Relaxed surfaces of YAsO4 (I41/a)

Miller indices refer to the conventional cell with roughly a = 5.0 Å, c = 11.2 Å. A slab's termination, or an adsorbate's site, needn't be the most stable one. Unless it was free, the lattice is the bulk crystal's, which may come from another functional.

A (001) slab (4 As, 16 O and 4 Y atoms), relaxed in r2SCAN+rVV10:
24
Lattice="4.9836 0 0 0 4.9836 0 0 0 25.444" pbc="T T F"
O 1.32 0.369 7.638
O 3.663 2.123 7.638
As 2.492 1.246 8.469
Y 0 3.738 8.597
O 3.29 0.024 9.386
O 1.693 2.468 9.386
O 4.239 2.505 10.463
O 0.745 4.97 10.463
As 0 1.246 11.327
Y 2.492 3.738 11.318
O 3.732 0.511 12.205
O 1.252 1.981 12.205
O 3.732 3.003 13.239
O 1.252 4.473 13.239
Y 2.492 1.246 14.126
As 0 3.738 14.117
O 4.239 0.013 14.981
O 0.745 2.478 14.981
O 3.29 2.516 16.058
O 1.693 4.96 16.058
Y 0 1.246 16.847
As 2.492 3.738 16.975
O 1.32 2.861 17.806
O 3.663 4.615 17.806
